Relaxed crystal structures

Sn2SiS4 (P21/c), relaxed in r2SCAN+rVV10:
{"group": "P2_1/c", "cell": {"a": 6.451, "b": 6.738, "c": 17.007, "beta": 109.58}, "sites": [["Sn", "4e", 0.7522, 0.3554, 0.2778], ["Sn", "4e", 0.7606, 0.169, 0.0222], ["Si", "4e", 0.3081, 0.2512, 0.1073], ["S", "4e", 0.1235, 0.2302, -0.0237], ["S", "4e", 0.0807, 0.2251, 0.1744], ["S", "4e", 0.5146, -0.0018, 0.1435], ["S", "4e", 0.5022, 0.5069, 0.1346]]}

SrSn4S5 (I4/m), relaxed in r2SCAN+rVV10:
{"group": "I4/m", "cell": {"a": 9.248, "c": 5.839}, "sites": [["Sr", "2a", 0, 0, 0], ["Sn", "8h", 0.1986, 0.4019, 0], ["S", "2b", 0, 0, 0.5], ["S", "8h", 0.306, 0.0981, 0]]}

SnSi2S5 (P41212), relaxed in r2SCAN+rVV10:
{"group": "P4_12_12", "cell": {"a": 10.184, "c": 14.395}, "sites": [["Sn", "8b", 0.7652, 0.4454, 0.1469], ["Si", "8b", 0.4175, 0.2587, 0.0835], ["Si", "8b", 0.0867, 0.2577, 0.0816], ["S", "8b", 0.5894, 0.2461, 0.1648], ["S", "8b", -0.0757, 0.2469, 0.1684], ["S", "8b", 0.2527, 0.2597, 0.1742], ["S", "8b", 0.4308, 0.0828, 0.0026], ["S", "4a", 0.4316, 0.4316, 0], ["S", "4a", 0.0824, 0.0824, 0]]}

SnGe2S5 (P41212), relaxed in r2SCAN+rVV10:
{"group": "P4_12_12", "cell": {"a": 10.377, "c": 14.668}, "sites": [["Sn", "8b", 0.7652, 0.4393, 0.1503], ["Ge", "8b", 0.4194, 0.2599, 0.0852], ["Ge", "8b", 0.0838, 0.2588, 0.0822], ["S", "8b", 0.5964, 0.2423, 0.1666], ["S", "8b", -0.0805, 0.245, 0.1721], ["S", "8b", 0.2518, 0.261, 0.1785], ["S", "8b", 0.4358, 0.079, 0.0036], ["S", "4a", 0.4366, 0.4366, 0], ["S", "4a", 0.0785, 0.0785, 0]]}

SnGe2S5 (P41212), relaxed in PBEsol:
{"group": "P4_12_12", "cell": {"a": 10.342, "c": 14.581}, "sites": [["Sn", "8b", 0.7688, 0.4418, 0.1521], ["Ge", "8b", 0.4221, 0.2603, 0.0845], ["Ge", "8b", 0.0858, 0.2594, 0.0836], ["S", "8b", 0.6021, 0.2404, 0.1648], ["S", "8b", -0.0778, 0.2451, 0.1766], ["S", "8b", 0.2551, 0.2618, 0.1802], ["S", "8b", 0.4381, 0.0782, 0.0023], ["S", "4a", 0.4393, 0.4393, 0], ["S", "4a", 0.0788, 0.0788, 0]]}

Sn2SiS4 (I-42d), relaxed in r2SCAN+rVV10:
{"group": "I-42d", "cell": {"a": 9.997, "c": 7.548}, "sites": [["Si", "4a", 0, 0, 0], ["Sn", "8d", 0.2125, 0.25, 0.125], ["S", "16e", 0.179, -0.0342, 0.1464]]}

SnGe2S5 (I41md), relaxed in r2SCAN+rVV10:
{"group": "I4_1md", "cell": {"a": 10.35, "c": 14.694}, "sites": [["Sn", "8b", 0, 0.2003, 0], ["Ge", "8b", 0, 0.1696, 0.3348], ["Ge", "8b", 0, 0.3338, 0.7528], ["S", "4a", 0, 0, 0.2408], ["S", "4a", 0, 0, 0.5983], ["S", "8b", 0, 0.1538, 0.8266], ["S", "8b", 0, 0.3308, 0.2369], ["S", "16c", 0.1782, 0.1797, 0.4184]]}

SnGe2S5 (R3m), relaxed in r2SCAN+rVV10:
{"group": "R3m", "cell": {"a": 10.238, "c": 25.569}, "sites": [["Sn", "9b", 0.1478, -0.1478, 0.3425], ["Sn", "3a", 0, 0, 0.5387], ["Ge", "3a", 0, 0, 0.206], ["Ge", "9b", 0.1117, -0.1117, 0.0947], ["Ge", "3a", 0, 0, -0.2106], ["Ge", "9b", -0.1145, 0.1145, -0.0992], ["S", "3a", 0, 0, 0.2923], ["S", "9b", 0.2279, -0.2279, 0.0675], ["S", "9b", 0.1205, -0.1205, 0.1819], ["S", "9b", -0.1207, 0.1207, 0.0632], ["S", "3a", 0, 0, -0.2937], ["S", "9b", -0.2231, 0.2231, -0.0601], ["S", "9b", -0.1213, 0.1213, -0.1859], ["S", "9b", 0.1201, -0.1201, -0.0682]]}
